Relaxed structures from a DFT study of Zn at the Σ17 (410)[001] symmetric tilt grain boundary in fcc Cu

They can include metastable forms and reference structures, such as a clean host or a free molecule. Learned potentials proposed many of the starting structures, and made any amorphous part.

A periodic cell (Cu161Zn), relaxed in r2SCAN with the first 27 atoms held:
162
Lattice="5.3635 -7.3714 0 5.3635 7.3714 0 0 0 23.923" pbc="T T T"
Cu 3.576 -4.219 0
Cu 7.151 -4.219 0
Cu 1.788 -2.368 0
Cu 5.363 -2.368 0
Cu 8.939 -2.368 0
Cu 3.576 -0.563 0
Cu 7.151 -0.563 0
Cu 5.363 3.152 0
Cu 5.363 6.808 0
Cu 5.363 -5.794 1.153
Cu 3.576 1.577 1.153
Cu 7.151 1.577 1.153
Cu 1.788 -0.205 1.53
Cu 5.363 -0.205 1.53
Cu 8.939 -0.205 1.53
Cu 3.576 -2.046 1.851
Cu 7.151 -2.046 1.851
Cu 5.363 5.325 1.851
Cu 3.576 -2.046 22.072
Cu 7.151 -2.046 22.072
Cu 5.363 5.325 22.072
Cu 1.788 -0.205 22.393
Cu 5.363 -0.205 22.393
Cu 8.939 -0.205 22.393
Cu 5.363 -5.794 22.77
Cu 3.576 1.577 22.77
Cu 7.151 1.577 22.77
Cu 5.364 -3.661 2.194
Cu 3.576 3.71 2.194
Cu 7.152 3.71 2.194
Cu 1.788 2.005 2.733
Cu 5.364 2.005 2.733
Cu 8.94 2.005 2.733
Cu 5.365 -7.18 3.202
Cu 3.576 0.191 3.203
Cu 7.153 0.191 3.203
Cu 1.79 -1.552 3.61
Cu 5.365 -1.552 3.61
Cu 8.942 -1.552 3.61
Cu 3.577 -3.252 4.022
Cu 7.152 -3.252 4.022
Cu 5.365 4.119 4.021
Cu 5.366 -4.968 4.435
Cu 3.577 2.403 4.433
Cu 7.154 2.403 4.433
Cu 1.79 0.65 4.891
Cu 5.366 0.65 4.889
Cu 8.943 0.651 4.891
Cu 3.579 -1.099 5.348
Cu 7.156 -1.099 5.348
Cu 5.368 6.272 5.348
Cu 5.368 -2.826 5.774
Cu 3.581 4.545 5.772
Cu 7.156 4.545 5.772
Cu 3.581 -4.548 6.18
Cu 7.157 -4.548 6.18
Cu 5.369 2.822 6.178
Cu 5.369 -6.274 6.604
Cu 3.581 1.097 6.603
Cu 7.157 1.097 6.603
Cu 1.794 -0.652 7.061
Cu 8.948 -0.652 7.059
Cu 5.371 -0.65 7.058
Cu 3.582 -2.405 7.518
Cu 7.161 -2.405 7.516
Cu 5.371 4.964 7.515
Cu 5.372 -4.123 7.93
Cu 3.587 3.248 7.929
Cu 7.157 3.248 7.929
Cu 1.796 1.547 8.344
Cu 5.371 1.549 8.342
Cu 8.946 1.548 8.343
Cu 3.584 -0.194 8.749
Cu 7.162 -0.195 8.749
Cu 5.373 7.175 8.75
Cu 1.792 -2.007 9.217
Cu 5.374 -2.001 9.211
Cu 8.953 -2.006 9.214
Cu 3.579 -3.712 9.753
Cu 7.167 -3.713 9.75
Cu 5.373 3.66 9.762
Cu 5.373 -5.335 10.1
Cu 3.587 2.041 10.104
Cu 7.159 2.041 10.104
Cu 1.798 0.202 10.427
Cu 5.375 0.204 10.422
Cu 8.95 0.204 10.427
Cu 3.577 -1.575 10.8
Cu 7.175 -1.577 10.802
Cu 5.372 5.794 10.806
Cu 5.373 -6.81 11.959
Zn 5.369 -3.147 11.97
Cu 3.59 0.558 11.958
Cu 7.159 0.557 11.957
Cu 1.809 2.358 11.96
Cu 5.374 2.363 11.96
Cu 8.935 2.359 11.96
Cu 3.597 4.216 11.97
Cu 7.148 4.219 11.953
Cu 3.57 -1.579 13.118
Cu 7.173 -1.578 13.119
Cu 5.375 5.791 13.114
Cu 1.797 0.206 13.491
Cu 5.372 0.202 13.495
Cu 8.948 0.203 13.491
Cu 5.372 -5.335 13.819
Cu 3.588 2.039 13.814
Cu 7.158 2.037 13.815
Cu 3.576 -3.715 14.171
Cu 7.167 -3.715 14.169
Cu 5.373 3.657 14.159
Cu 1.791 -2.007 14.706
Cu 5.371 -2.005 14.706
Cu 8.953 -2.008 14.704
Cu 3.582 -0.197 15.17
Cu 7.159 -0.197 15.171
Cu 5.372 7.174 15.168
Cu 1.797 1.546 15.578
Cu 5.371 1.545 15.579
Cu 8.945 1.545 15.578
Cu 5.371 -4.125 15.99
Cu 3.586 3.245 15.99
Cu 7.156 3.245 15.99
Cu 3.581 -2.406 16.404
Cu 7.16 -2.407 16.402
Cu 5.371 4.964 16.405
Cu 1.793 -0.652 16.862
Cu 5.369 -0.652 16.863
Cu 8.946 -0.653 16.861
Cu 5.369 -6.277 17.316
Cu 3.581 1.094 17.317
Cu 7.157 1.094 17.317
Cu 3.58 -4.549 17.741
Cu 7.157 -4.549 17.741
Cu 5.369 2.821 17.744
Cu 5.368 -2.827 18.147
Cu 3.58 4.544 18.148
Cu 7.155 4.544 18.149
Cu 3.579 -1.099 18.573
Cu 7.156 -1.099 18.573
Cu 5.367 6.273 18.574
Cu 1.791 0.649 19.03
Cu 5.367 0.649 19.031
Cu 8.943 0.649 19.03
Cu 5.366 -4.969 19.487
Cu 3.577 2.401 19.489
Cu 7.154 2.402 19.488
Cu 3.578 -3.251 19.9
Cu 7.153 -3.251 19.9
Cu 5.365 4.12 19.901
Cu 1.789 -1.552 20.311
Cu 5.365 -1.552 20.31
Cu 8.94 -1.552 20.311
Cu 5.365 -7.18 20.72
Cu 3.577 0.191 20.72
Cu 7.153 0.191 20.72
Cu 1.788 2.005 21.189
Cu 5.364 2.005 21.189
Cu 8.94 2.005 21.188
Cu 5.364 -3.661 21.728
Cu 3.576 3.71 21.727
Cu 7.152 3.71 21.727

A periodic cell (Cu161Zn), relaxed in r2SCAN with the first 27 atoms held:
162
Lattice="5.3635 -7.3714 0 5.3635 7.3714 0 0 0 23.923" pbc="T T T"
Cu 3.576 -4.219 0
Cu 7.151 -4.219 0
Cu 1.788 -2.368 0
Cu 5.363 -2.368 0
Cu 8.939 -2.368 0
Cu 3.576 -0.563 0
Cu 7.151 -0.563 0
Cu 5.363 3.152 0
Cu 5.363 6.808 0
Cu 5.363 -5.794 1.153
Cu 3.576 1.577 1.153
Cu 7.151 1.577 1.153
Cu 1.788 -0.205 1.53
Cu 5.363 -0.205 1.53
Cu 8.939 -0.205 1.53
Cu 3.576 -2.046 1.851
Cu 7.151 -2.046 1.851
Cu 5.363 5.325 1.851
Cu 3.576 -2.046 22.072
Cu 7.151 -2.046 22.072
Cu 5.363 5.325 22.072
Cu 1.788 -0.205 22.393
Cu 5.363 -0.205 22.393
Cu 8.939 -0.205 22.393
Cu 5.363 -5.794 22.77
Cu 3.576 1.577 22.77
Cu 7.151 1.577 22.77
Cu 5.365 -3.662 2.192
Cu 3.575 3.709 2.192
Cu 7.151 3.709 2.192
Cu 1.788 2.005 2.734
Cu 5.363 2.004 2.733
Cu 8.94 2.005 2.732
Cu 5.365 -7.181 3.202
Cu 3.576 0.19 3.202
Cu 7.153 0.19 3.202
Cu 1.79 -1.553 3.609
Cu 5.365 -1.553 3.61
Cu 8.942 -1.553 3.61
Cu 3.578 -3.255 4.02
Cu 7.153 -3.254 4.023
Cu 5.365 4.117 4.02
Cu 5.366 -4.971 4.433
Cu 3.578 2.401 4.433
Cu 7.154 2.4 4.431
Cu 1.79 0.647 4.89
Cu 5.366 0.647 4.888
Cu 8.943 0.648 4.888
Cu 3.579 -1.102 5.347
Cu 7.156 -1.102 5.347
Cu 5.369 6.269 5.347
Cu 5.366 -2.829 5.771
Cu 3.583 4.542 5.771
Cu 7.157 4.54 5.768
Cu 3.579 -4.553 6.177
Cu 7.156 -4.554 6.178
Cu 5.37 2.818 6.177
Cu 5.369 -6.281 6.602
Cu 3.581 1.091 6.602
Cu 7.157 1.093 6.602
Cu 1.795 -0.66 7.063
Cu 5.369 -0.654 7.057
Cu 8.947 -0.655 7.057
Cu 3.577 -2.411 7.514
Cu 7.159 -2.412 7.508
Cu 5.378 4.96 7.514
Cu 5.367 -4.131 7.925
Cu 3.588 3.241 7.925
Cu 7.159 3.246 7.932
Cu 1.795 1.536 8.34
Cu 5.372 1.545 8.341
Cu 8.946 1.545 8.34
Cu 3.584 -0.201 8.752
Cu 7.161 -0.198 8.751
Cu 5.373 7.17 8.752
Cu 1.798 -2.014 9.231
Cu 5.367 -2.01 9.201
Cu 8.955 -2.01 9.202
Cu 7.16 -3.73 9.729
Cu 3.588 -3.714 9.761
Cu 5.37 3.657 9.762
Cu 5.374 -5.33 10.104
Cu 3.583 2.042 10.104
Cu 7.161 2.046 10.105
Cu 1.798 0.197 10.43
Cu 5.368 0.214 10.422
Cu 8.956 0.214 10.422
Cu 3.6 -1.583 10.811
Zn 7.161 -1.615 10.832
Cu 5.362 5.789 10.81
Cu 7.161 4.218 11.945
Cu 5.375 -6.807 11.959
Cu 3.585 0.564 11.959
Cu 7.162 0.561 11.959
Cu 1.796 2.372 11.956
Cu 5.377 2.363 11.96
Cu 8.944 2.364 11.959
Cu 5.348 -3.174 12.067
Cu 3.609 4.197 12.059
Cu 3.569 -1.572 13.119
Cu 7.162 -1.567 13.149
Cu 5.388 5.799 13.118
Cu 1.797 0.213 13.495
Cu 5.369 0.207 13.496
Cu 8.951 0.207 13.496
Cu 5.37 -5.327 13.816
Cu 3.586 2.045 13.815
Cu 7.16 2.038 13.816
Cu 3.578 -3.711 14.157
Cu 7.159 -3.713 14.165
Cu 5.377 3.66 14.157
Cu 1.796 -2.001 14.712
Cu 5.36 -2.007 14.703
Cu 8.959 -2.007 14.704
Cu 3.581 -0.19 15.172
Cu 7.159 -0.187 15.179
Cu 5.373 7.181 15.172
Cu 1.795 1.551 15.581
Cu 5.37 1.551 15.58
Cu 8.947 1.551 15.58
Cu 5.369 -4.122 15.99
Cu 3.584 3.25 15.989
Cu 7.158 3.248 15.987
Cu 3.58 -2.404 16.406
Cu 7.158 -2.401 16.398
Cu 5.372 4.967 16.406
Cu 5.367 -0.65 16.861
Cu 8.946 -0.65 16.861
Cu 1.793 -0.649 16.865
Cu 5.369 -6.273 17.319
Cu 3.58 1.098 17.319
Cu 7.156 1.099 17.321
Cu 3.58 -4.546 17.743
Cu 7.156 -4.545 17.741
Cu 5.368 2.825 17.743
Cu 5.368 -2.825 18.148
Cu 3.579 4.547 18.147
Cu 7.155 4.545 18.15
Cu 3.579 -1.097 18.575
Cu 7.155 -1.097 18.573
Cu 5.367 6.275 18.574
Cu 1.791 0.652 19.032
Cu 5.366 0.651 19.031
Cu 8.943 0.651 19.031
Cu 5.365 -4.967 19.489
Cu 3.578 2.405 19.489
Cu 7.153 2.404 19.49
Cu 3.578 -3.25 19.901
Cu 7.153 -3.25 19.901
Cu 5.364 4.121 19.901
Cu 1.789 -1.55 20.31
Cu 5.365 -1.55 20.311
Cu 8.94 -1.551 20.31
Cu 5.365 -7.179 20.72
Cu 3.577 0.193 20.721
Cu 7.153 0.192 20.72
Cu 1.788 2.007 21.19
Cu 5.364 2.007 21.189
Cu 8.94 2.007 21.189
Cu 5.364 -3.66 21.729
Cu 3.576 3.711 21.729
Cu 7.152 3.711 21.729

A periodic cell (Cu161Zn), relaxed in r2SCAN with the first 27 atoms held:
162
Lattice="5.3635 -7.3714 0 5.3635 7.3714 0 0 0 23.923" pbc="T T T"
Cu 3.576 -4.219 0
Cu 7.151 -4.219 0
Cu 1.788 -2.368 0
Cu 5.363 -2.368 0
Cu 8.939 -2.368 0
Cu 3.576 -0.563 0
Cu 7.151 -0.563 0
Cu 5.363 3.152 0
Cu 5.363 6.808 0
Cu 5.363 -5.794 1.153
Cu 3.576 1.577 1.153
Cu 7.151 1.577 1.153
Cu 1.788 -0.205 1.53
Cu 5.363 -0.205 1.53
Cu 8.939 -0.205 1.53
Cu 3.576 -2.046 1.851
Cu 7.151 -2.046 1.851
Cu 5.363 5.325 1.851
Cu 3.576 -2.046 22.072
Cu 7.151 -2.046 22.072
Cu 5.363 5.325 22.072
Cu 1.788 -0.205 22.393
Cu 5.363 -0.205 22.393
Cu 8.939 -0.205 22.393
Cu 5.363 -5.794 22.77
Cu 3.576 1.577 22.77
Cu 7.151 1.577 22.77
Cu 5.364 -3.662 2.193
Cu 3.576 3.709 2.193
Cu 7.151 3.71 2.193
Cu 1.788 2.005 2.734
Cu 5.364 2.005 2.734
Cu 8.939 2.005 2.733
Cu 5.365 -7.18 3.203
Cu 3.576 0.191 3.203
Cu 7.152 0.191 3.202
Cu 1.79 -1.552 3.61
Cu 5.365 -1.552 3.609
Cu 8.942 -1.552 3.61
Cu 3.577 -3.252 4.021
Cu 7.153 -3.253 4.021
Cu 5.365 4.119 4.021
Cu 5.365 -4.968 4.433
Cu 3.578 2.403 4.434
Cu 7.153 2.402 4.433
Cu 5.367 0.649 4.891
Cu 8.941 0.649 4.89
Cu 1.791 0.65 4.891
Cu 3.58 -1.099 5.348
Cu 7.156 -1.1 5.347
Cu 5.368 6.272 5.348
Cu 5.368 -2.826 5.771
Cu 3.582 4.545 5.771
Cu 7.156 4.545 5.772
Cu 3.579 -4.549 6.179
Cu 7.156 -4.548 6.179
Cu 5.371 2.822 6.178
Cu 5.367 -6.275 6.603
Cu 3.583 1.096 6.603
Cu 7.157 1.094 6.603
Cu 1.795 -0.652 7.059
Cu 5.371 -0.655 7.061
Cu 8.946 -0.655 7.061
Cu 3.583 -2.405 7.516
Cu 7.159 -2.405 7.514
Cu 5.372 4.965 7.516
Cu 5.366 -4.122 7.926
Cu 3.589 3.249 7.926
Cu 7.16 3.249 7.931
Cu 1.795 1.546 8.338
Cu 5.375 1.547 8.342
Cu 8.942 1.547 8.342
Cu 3.586 -0.195 8.748
Cu 5.372 7.176 8.748
Cu 7.161 -0.201 8.751
Cu 1.798 -2.006 9.213
Cu 5.369 -2.01 9.222
Cu 8.954 -2.01 9.222
Cu 7.16 -3.709 9.73
Cu 3.579 -3.709 9.763
Cu 5.379 3.662 9.763
Cu 5.363 -5.331 10.092
Cu 3.595 2.041 10.092
Cu 7.161 2.038 10.105
Cu 1.798 0.2 10.422
Cu 5.376 0.197 10.425
Cu 8.949 0.197 10.425
Cu 3.577 -1.573 10.805
Cu 7.163 -1.586 10.805
Cu 5.385 5.799 10.805
Cu 5.369 -6.808 11.958
Cu 5.331 -3.12 11.963
Cu 3.591 0.563 11.958
Cu 7.162 0.553 11.958
Zn 1.797 2.419 11.961
Cu 5.378 2.364 11.959
Cu 8.942 2.365 11.959
Cu 7.159 4.216 11.962
Cu 3.627 4.253 11.96
Cu 3.575 -1.575 13.115
Cu 7.161 -1.589 13.114
Cu 5.382 5.796 13.115
Cu 1.797 0.2 13.496
Cu 5.374 0.198 13.492
Cu 8.947 0.198 13.492
Cu 5.362 -5.333 13.826
Cu 3.594 2.039 13.826
Cu 7.16 2.036 13.812
Cu 3.578 -3.712 14.159
Cu 7.159 -3.711 14.192
Cu 5.377 3.659 14.158
Cu 1.796 -2.007 14.707
Cu 5.367 -2.011 14.698
Cu 8.952 -2.012 14.698
Cu 3.585 -0.196 15.17
Cu 7.159 -0.202 15.168
Cu 5.37 7.175 15.171
Cu 1.795 1.545 15.584
Cu 5.375 1.545 15.579
Cu 8.942 1.544 15.579
Cu 5.365 -4.125 15.993
Cu 3.588 3.247 15.993
Cu 7.158 3.246 15.987
Cu 3.581 -2.406 16.404
Cu 7.158 -2.405 16.406
Cu 5.371 4.965 16.404
Cu 1.794 -0.653 16.862
Cu 5.369 -0.655 16.86
Cu 8.944 -0.655 16.86
Cu 5.366 -6.277 17.318
Cu 3.583 1.094 17.318
Cu 7.156 1.092 17.317
Cu 3.578 -4.55 17.743
Cu 7.156 -4.548 17.743
Cu 5.371 2.821 17.742
Cu 5.366 -2.828 18.15
Cu 3.58 4.544 18.15
Cu 7.155 4.544 18.149
Cu 3.579 -1.099 18.573
Cu 7.155 -1.1 18.575
Cu 5.367 6.273 18.573
Cu 1.791 0.65 19.029
Cu 5.367 0.648 19.03
Cu 8.942 0.648 19.03
Cu 5.365 -4.969 19.488
Cu 3.578 2.402 19.488
Cu 7.153 2.401 19.489
Cu 3.577 -3.252 19.901
Cu 7.153 -3.252 19.901
Cu 5.366 4.12 19.901
Cu 1.789 -1.551 20.31
Cu 5.365 -1.552 20.311
Cu 8.941 -1.552 20.311
Cu 5.365 -7.18 20.72
Cu 3.577 0.191 20.72
Cu 7.153 0.191 20.721
Cu 1.789 2.005 21.189
Cu 5.364 2.005 21.188
Cu 8.94 2.005 21.189
Cu 5.364 -3.661 21.729
Cu 3.576 3.71 21.728
Cu 7.151 3.71 21.728

A periodic cell (Cu161Zn), relaxed in r2SCAN with the first 27 atoms held:
162
Lattice="5.3635 -7.3714 0 5.3635 7.3714 0 0 0 23.923" pbc="T T T"
Cu 3.576 -4.219 0
Cu 7.151 -4.219 0
Cu 1.788 -2.368 0
Cu 5.363 -2.368 0
Cu 8.939 -2.368 0
Cu 3.576 -0.563 0
Cu 7.151 -0.563 0
Cu 5.363 3.152 0
Cu 5.363 6.808 0
Cu 5.363 -5.794 1.153
Cu 3.576 1.577 1.153
Cu 7.151 1.577 1.153
Cu 1.788 -0.205 1.53
Cu 5.363 -0.205 1.53
Cu 8.939 -0.205 1.53
Cu 3.576 -2.046 1.851
Cu 7.151 -2.046 1.851
Cu 5.363 5.325 1.851
Cu 3.576 -2.046 22.072
Cu 7.151 -2.046 22.072
Cu 5.363 5.325 22.072
Cu 1.788 -0.205 22.393
Cu 5.363 -0.205 22.393
Cu 8.939 -0.205 22.393
Cu 5.363 -5.794 22.77
Cu 3.576 1.577 22.77
Cu 7.151 1.577 22.77
Cu 5.364 -3.662 2.193
Cu 3.576 3.709 2.194
Cu 7.151 3.709 2.192
Cu 1.788 2.004 2.735
Cu 5.363 2.005 2.733
Cu 8.94 2.005 2.732
Cu 5.365 -7.18 3.203
Cu 3.576 0.191 3.203
Cu 7.153 0.191 3.202
Cu 1.79 -1.553 3.609
Cu 5.365 -1.553 3.61
Cu 8.942 -1.553 3.61
Cu 3.577 -3.253 4.021
Cu 7.153 -3.254 4.022
Cu 5.366 4.118 4.021
Cu 5.365 -4.97 4.434
Cu 3.578 2.401 4.434
Cu 7.154 2.4 4.43
Cu 1.791 0.647 4.892
Cu 5.365 0.648 4.889
Cu 8.943 0.648 4.89
Cu 3.578 -1.101 5.347
Cu 7.155 -1.1 5.344
Cu 5.37 6.27 5.348
Cu 5.366 -2.828 5.772
Cu 3.583 4.543 5.772
Cu 7.156 4.542 5.771
Cu 3.577 -4.553 6.177
Cu 7.156 -4.552 6.179
Cu 5.372 2.819 6.176
Cu 5.369 -6.28 6.606
Cu 3.581 1.092 6.606
Cu 7.157 1.093 6.603
Cu 1.795 -0.658 7.065
Cu 5.369 -0.653 7.056
Cu 8.947 -0.654 7.056
Cu 3.58 -2.408 7.518
Cu 7.159 -2.403 7.506
Cu 5.375 4.964 7.518
Cu 5.361 -4.127 7.925
Cu 3.593 3.245 7.925
Cu 7.159 3.247 7.932
Cu 1.795 1.537 8.344
Cu 5.374 1.544 8.343
Cu 8.944 1.543 8.343
Cu 3.585 -0.201 8.755
Cu 7.16 -0.194 8.751
Cu 5.372 7.17 8.755
Cu 1.798 -2.012 9.233
Cu 5.371 -1.996 9.209
Cu 8.95 -1.995 9.209
Cu 3.587 -3.713 9.76
Zn 7.16 -3.714 9.787
Cu 5.37 3.659 9.761
Cu 5.361 -5.348 10.103
Cu 3.597 2.024 10.103
Cu 7.161 2.046 10.107
Cu 1.798 0.191 10.438
Cu 5.377 0.203 10.432
Cu 8.947 0.203 10.432
Cu 3.601 -1.585 10.813
Cu 7.161 -1.564 10.817
Cu 5.36 5.787 10.813
Cu 7.16 4.218 11.945
Cu 5.371 -6.814 11.964
Cu 3.589 0.557 11.964
Cu 7.162 0.572 11.964
Cu 1.797 2.355 11.979
Cu 5.37 2.37 11.962
Cu 8.95 2.37 11.962
Cu 5.368 -3.152 12.056
Cu 3.588 4.221 12.052
Cu 3.572 -1.578 13.12
Cu 7.161 -1.569 13.124
Cu 5.385 5.793 13.12
Cu 1.797 0.204 13.496
Cu 5.373 0.204 13.495
Cu 8.947 0.204 13.495
Cu 5.37 -5.329 13.817
Cu 3.586 2.042 13.817
Cu 7.16 2.045 13.818
Cu 3.582 -3.712 14.162
Cu 7.159 -3.71 14.163
Cu 5.373 3.659 14.162
Cu 1.796 -2.006 14.711
Cu 5.368 -2.007 14.698
Cu 8.951 -2.007 14.699
Cu 3.584 -0.192 15.171
Cu 7.159 -0.192 15.173
Cu 5.371 7.179 15.171
Cu 5.371 1.549 15.58
Cu 8.946 1.549 15.58
Cu 1.795 1.55 15.579
Cu 5.37 -4.122 15.989
Cu 3.583 3.249 15.989
Cu 7.158 3.248 15.99
Cu 3.583 -2.404 16.404
Cu 7.158 -2.403 16.4
Cu 5.37 4.967 16.404
Cu 5.369 -0.652 16.86
Cu 8.945 -0.652 16.86
Cu 1.793 -0.65 16.863
Cu 5.368 -6.274 17.317
Cu 3.581 1.097 17.318
Cu 7.157 1.096 17.319
Cu 3.581 -4.547 17.742
Cu 7.156 -4.546 17.741
Cu 5.368 2.824 17.742
Cu 5.368 -2.826 18.148
Cu 3.579 4.546 18.148
Cu 7.155 4.546 18.149
Cu 3.58 -1.097 18.574
Cu 7.155 -1.097 18.573
Cu 5.367 6.274 18.573
Cu 1.791 0.651 19.03
Cu 5.367 0.65 19.03
Cu 8.942 0.65 19.03
Cu 5.366 -4.968 19.489
Cu 3.577 2.403 19.489
Cu 7.153 2.403 19.488
Cu 3.578 -3.25 19.901
Cu 7.153 -3.251 19.901
Cu 5.365 4.121 19.9
Cu 1.789 -1.551 20.311
Cu 5.365 -1.551 20.311
Cu 8.94 -1.551 20.31
Cu 5.364 -7.179 20.72
Cu 3.577 0.192 20.72
Cu 7.153 0.192 20.72
Cu 1.789 2.006 21.189
Cu 5.364 2.006 21.188
Cu 8.94 2.006 21.189
Cu 5.364 -3.661 21.729
Cu 3.576 3.71 21.728
Cu 7.152 3.711 21.728

A periodic cell (Cu161Zn), relaxed in r2SCAN with the first 27 atoms held:
162
Lattice="5.3635 -7.3714 0 5.3635 7.3714 0 0 0 23.923" pbc="T T T"
Cu 3.576 -4.219 0
Cu 7.151 -4.219 0
Cu 1.788 -2.368 0
Cu 5.363 -2.368 0
Cu 8.939 -2.368 0
Cu 3.576 -0.563 0
Cu 7.151 -0.563 0
Cu 5.363 3.152 0
Cu 5.363 6.808 0
Cu 5.363 -5.794 1.153
Cu 3.576 1.577 1.153
Cu 7.151 1.577 1.153
Cu 1.788 -0.205 1.53
Cu 5.363 -0.205 1.53
Cu 8.939 -0.205 1.53
Cu 3.576 -2.046 1.851
Cu 7.151 -2.046 1.851
Cu 5.363 5.325 1.851
Cu 3.576 -2.046 22.072
Cu 7.151 -2.046 22.072
Cu 5.363 5.325 22.072
Cu 1.788 -0.205 22.393
Cu 5.363 -0.205 22.393
Cu 8.939 -0.205 22.393
Cu 5.363 -5.794 22.77
Cu 3.576 1.577 22.77
Cu 7.151 1.577 22.77
Cu 5.364 -3.662 2.193
Cu 3.576 3.709 2.193
Cu 7.152 3.709 2.193
Cu 1.788 2.005 2.733
Cu 5.364 2.005 2.732
Cu 8.939 2.005 2.733
Cu 5.364 -7.18 3.202
Cu 3.577 0.19 3.203
Cu 7.153 0.19 3.203
Cu 1.79 -1.553 3.61
Cu 5.366 -1.554 3.61
Cu 8.942 -1.553 3.61
Cu 3.577 -3.254 4.022
Cu 7.154 -3.254 4.022
Cu 5.365 4.117 4.021
Cu 5.366 -4.97 4.434
Cu 3.579 2.4 4.433
Cu 7.153 2.4 4.434
Cu 1.791 0.649 4.889
Cu 5.366 0.648 4.887
Cu 8.942 0.648 4.889
Cu 3.579 -1.102 5.349
Cu 7.157 -1.102 5.348
Cu 5.368 6.271 5.347
Cu 5.368 -2.83 5.773
Cu 3.583 4.541 5.771
Cu 7.154 4.542 5.771
Cu 3.577 -4.553 6.179
Cu 7.16 -4.553 6.179
Cu 5.368 2.817 6.18
Cu 5.369 -6.278 6.601
Cu 3.582 1.092 6.605
Cu 7.155 1.091 6.605
Cu 1.795 -0.652 7.06
Cu 5.371 -0.653 7.056
Cu 8.946 -0.652 7.06
Cu 3.575 -2.412 7.516
Cu 7.167 -2.411 7.516
Cu 5.371 4.964 7.513
Cu 5.371 -4.133 7.926
Cu 3.591 3.245 7.933
Cu 7.152 3.244 7.933
Cu 5.371 1.542 8.349
Cu 1.797 1.55 8.344
Cu 8.944 1.55 8.344
Cu 5.372 7.181 8.75
Cu 3.579 -0.193 8.758
Cu 7.166 -0.193 8.758
Cu 1.785 -2.003 9.214
Cu 8.962 -2.003 9.216
Zn 5.373 -2.025 9.255
Cu 3.556 -3.721 9.77
Cu 7.189 -3.72 9.77
Cu 5.373 3.661 9.769
Cu 5.372 -5.317 10.109
Cu 3.595 2.034 10.109
Cu 7.151 2.033 10.109
Cu 1.791 0.213 10.428
Cu 5.374 0.201 10.449
Cu 8.956 0.213 10.428
Cu 3.548 -1.582 10.823
Cu 7.2 -1.581 10.822
Cu 5.375 5.799 10.811
Cu 5.374 -6.803 11.962
Cu 5.371 -3.149 12.034
Cu 3.576 0.562 11.965
Cu 7.171 0.562 11.965
Cu 1.796 2.372 11.965
Cu 5.372 2.362 11.967
Cu 8.948 2.372 11.965
Cu 3.593 4.212 11.975
Cu 7.152 4.212 11.981
Cu 3.579 -1.575 13.126
Cu 7.166 -1.575 13.125
Cu 5.372 5.796 13.117
Cu 1.792 0.207 13.498
Cu 5.372 0.203 13.488
Cu 8.952 0.207 13.497
Cu 5.372 -5.326 13.819
Cu 3.584 2.043 13.817
Cu 7.159 2.043 13.817
Cu 3.582 -3.711 14.163
Cu 7.161 -3.711 14.162
Cu 5.371 3.66 14.158
Cu 1.792 -2.006 14.703
Cu 5.372 -2.006 14.7
Cu 8.951 -2.006 14.703
Cu 3.584 -0.191 15.171
Cu 7.159 -0.191 15.17
Cu 5.371 7.179 15.173
Cu 5.371 1.549 15.577
Cu 1.795 1.551 15.581
Cu 8.946 1.551 15.581
Cu 5.37 -4.121 15.99
Cu 3.583 3.249 15.988
Cu 7.157 3.25 15.988
Cu 3.582 -2.403 16.401
Cu 7.158 -2.403 16.401
Cu 5.37 4.967 16.403
Cu 1.794 -0.65 16.861
Cu 5.369 -0.651 16.86
Cu 8.944 -0.65 16.861
Cu 5.368 -6.273 17.318
Cu 3.581 1.097 17.318
Cu 7.156 1.097 17.317
Cu 3.58 -4.545 17.742
Cu 7.157 -4.546 17.742
Cu 5.368 2.824 17.741
Cu 5.367 -2.825 18.147
Cu 3.579 4.546 18.148
Cu 7.155 4.546 18.148
Cu 3.58 -1.097 18.573
Cu 7.154 -1.097 18.573
Cu 5.367 6.275 18.573
Cu 1.791 0.651 19.03
Cu 5.367 0.65 19.03
Cu 8.942 0.651 19.03
Cu 5.365 -4.967 19.488
Cu 3.578 2.404 19.488
Cu 7.153 2.404 19.488
Cu 3.577 -3.25 19.901
Cu 7.152 -3.25 19.901
Cu 5.365 4.121 19.9
Cu 1.789 -1.55 20.31
Cu 5.365 -1.551 20.311
Cu 8.94 -1.551 20.31
Cu 5.365 -7.179 20.72
Cu 3.577 0.192 20.72
Cu 7.152 0.192 20.72
Cu 1.789 2.006 21.189
Cu 5.364 2.006 21.188
Cu 8.94 2.006 21.189
Cu 5.364 -3.661 21.729
Cu 3.576 3.71 21.728
Cu 7.152 3.711 21.728
